Relaxed structures: Cu2Al3 with Fe on 4 of 8 Cu sites and Pb on 1 of 12 Al sites

The cell and atoms relaxed within their starting symmetry. The learned potential PET-MAD chose the sites of any additives.

The crystal (Al11Cu4Fe4Pb), relaxed in r2SCAN:
{"group": "Cm", "cell": {"a": 10.033, "b": 8.268, "c": 8.749, "beta": 124.98}, "sites": [["Al", "2a", 0.0071, 0.5, 0.9957], ["Al", "2a", 0.0076, 0, 0.669], ["Al", "2a", 0.0116, 0, 0.9982], ["Al", "2a", 0.0127, 0.5, 0.6858], ["Al", "2a", 0.4874, 0.5, 0.3362], ["Al", "4b", 0.2369, 0.2488, 0.8314], ["Al", "4b", 0.2479, 0.2631, 0.156], ["Al", "4b", 0.2696, 0.2477, 0.5032], ["Cu", "2a", 0.2564, 0, 0.6662], ["Cu", "2a", 0.2659, 0.5, 0.6776], ["Cu", "4b", 0.0061, 0.2412, 0.1609], ["Fe", "2a", 0.2287, 0, 0.3326], ["Fe", "2a", 0.2423, 0.5, 0.3341], ["Fe", "4b", 0.4886, 0.2503, 0.8335], ["Pb", "2a", 0.4823, 0, 0.3347]]}
